Relaxed structures: Fm-3m Ag(110) on Cmcm Sr2Ta2O7(010)

2 cells of Ag(110) on 1 of Sr2Ta2O7(010), with [001] along [100]; the film is strained by −1.5% and −3.1% in the plane and +2.9% along its normal. The learned potential PET-MAD placed the film on the substrate, for up to three pairs of terminations. DFT then relaxed up to 6 Å on each side of the interface, with the rest of the substrate held and the rest of the film rigid, and the same atoms of each slab alone.

The interface (Ag16O28Sr8Ta8), relaxed in r2SCAN+rVV10:
60
Lattice="3.9549 0 0 0 5.6893 0 0 0 50.4" pbc="T T F"
O 1.979 2.858 6.558
O 1.978 5.657 6.57
Sr 0 4.257 7.064
Ta 1.979 1.418 7.677
O 0 1.422 8.04
O 1.977 0.03 9.407
O 1.975 2.824 9.399
Sr 0.005 1.424 10.643
Ta 1.982 4.268 10.631
O 0 4.267 10.84
O 1.977 0 12.121
O 1.977 2.845 12.121
O 0 1.422 13.402
Ta 1.977 1.422 13.618
Sr 0 4.267 13.576
O 1.977 2.893 14.826
O 1.977 5.641 14.826
O 0 4.267 16.186
Ta 1.977 4.267 16.472
O 1.977 2.907 17.743
O 1.977 5.627 17.743
Sr 0 1.422 17.909
Sr 1.977 4.267 19.925
O 0 0.062 20.091
O 0 2.783 20.091
Ta 0 1.422 21.363
O 1.977 1.422 21.649
O 0 0.048 23.009
O 0 2.796 23.009
Ta 0 4.267 24.217
Sr 1.977 1.422 24.259
O 1.977 4.267 24.432
O 0 0 25.714
O 0 2.845 25.714
O 1.977 1.422 27.003
Ta 0 1.422 27.207
Sr 1.977 4.267 27.175
O 0 2.888 28.42
O 0 5.647 28.421
O 1.977 4.267 29.789
Ta 0 4.265 30.091
Sr 1.977 1.419 31.197
O 0 2.855 31.283
O 0 5.674 31.286
Ag 3.954 2.853 33.735
Ag 3.954 5.674 33.735
Ag 1.976 1.419 35.103
Ag 1.976 4.263 35.135
Ag 3.954 2.839 36.635
Ag 3.954 5.688 36.635
Ag 1.976 1.419 38.11
Ag 1.976 4.263 38.116
Ag 3.954 2.841 39.611
Ag 3.954 5.686 39.611
Ag 1.974 1.421 41.084
Ag 1.974 4.266 41.084
Ag 3.951 2.841 42.606
Ag 3.951 5.685 42.606
Ag 1.971 1.418 44.002
Ag 1.971 4.263 44.002

The strained slab of Fm-3m Ag(110) alone (Ag16), relaxed in r2SCAN+rVV10:
16
Lattice="3.9549 0 0 0 5.6893 0 0 0 24" pbc="T T F"
Ag 3.95 2.841 6.864
Ag 3.95 5.686 6.864
Ag 1.974 1.419 8.261
Ag 1.974 4.264 8.261
Ag 3.953 2.841 9.782
Ag 3.953 5.686 9.782
Ag 1.976 1.418 11.255
Ag 1.976 4.263 11.255
Ag 3.954 2.84 12.744
Ag 3.954 5.684 12.744
Ag 1.974 1.42 14.217
Ag 1.974 4.265 14.217
Ag 3.951 2.839 15.739
Ag 3.951 5.684 15.739
Ag 1.971 1.417 17.136
Ag 1.971 4.261 17.136
